Monoclinic Ba2IrCuS5O from first principles

Ba2IrCuS5O was derived from Ba2IrCuO6 (I4/m; itself a constructed crystal) by replacing 83.3% of the O by S in an ordered pattern.

Method
VASP relaxed the cell in PBEsol, with PBE PAW potentials (O, S, Cu, Ba_sv_GW, Ir), a 520 eV cutoff, Gaussian smearing of 0.1 eV.

Computing times, on virtual CPUs of a shared Intel Xeon server
Method | k-points | One run
PBEsol (VASP) | 8×8×8 | not given
r2SCAN (GPAW) | 8×8×8 | 18 min on 8 CPUs
HSE06 (VASP) | 4×4×4 | not given
PBEsol+DMFT (w2dynamics) | 6×6×6 | not given
One run is the wall time to compute the 10-atom cell from scratch, at fixed geometry with those k-points, plus any analysis of its bands, orbitals and charges, which differs between methods. DMFT's k-points and times are for primitive cells, which can have fewer atoms, and one run covers its bands and all the iterations of its loop.

The cell's proportions changed by 29% as it relaxed. A machine-learned potential finds that this structure, once disturbed, distorts and gains at least 13 meV per atom. In a related crystal, the density of states within 0.4 eV of E_F still moved on a denser k-mesh. The formation energy's elemental references include the S8 molecule. The density of states is a broadened average over interpolated bands, and can be 20% or more from the value at the Fermi level itself.

Properties
Property | PBEsol
Formation energy (eV/atom) | −1.017
Volume per atom (Å³) | 19.77
Density of states within 0.4 eV of E_F (states/eV per atom) | 0.51

It has no band gap in PBEsol, and the states at the Fermi level are mainly S p and Ir d. The machine-learned potential MACE-MPA-0 has no result, as it relaxes the crystal to another structure. Dynamical mean-field theory (PBEsol+DMFT in w2dynamics; U = 9.4 eV and J = 0.98 eV on Cu d; a static U of 8 eV on O p and 3 eV on S p) describes the paramagnet at 600 K. Such results depend on U and J, and some true Mott insulators stay metals. The paramagnet is a Fermi liquid. It has a mass enhancement of 1.0 and no large unscreened d moment.

Structure
{"space_group": "Cm (No. 8)", "abc_angstrom": [7.743, 10.386, 6.041], "angles": [90, 125.53, 90], "sites": [["S", "4b", 0.0055, 0.2699, 0.964], ["S", "2a", 0.3895, 0, 0.5633], ["S", "2a", 0.638, 0, 0.5064], ["S", "2a", 0.1671, 0, 0.8742], ["O", "2a", 0.8328, 0, 0.1824], ["Cu", "2a", 0.9708, 0, 0.015], ["Ba", "4b", 0.4865, 0.2888, 0.4468], ["Ir", "2a", 0.5177, 0, 0.0371]]}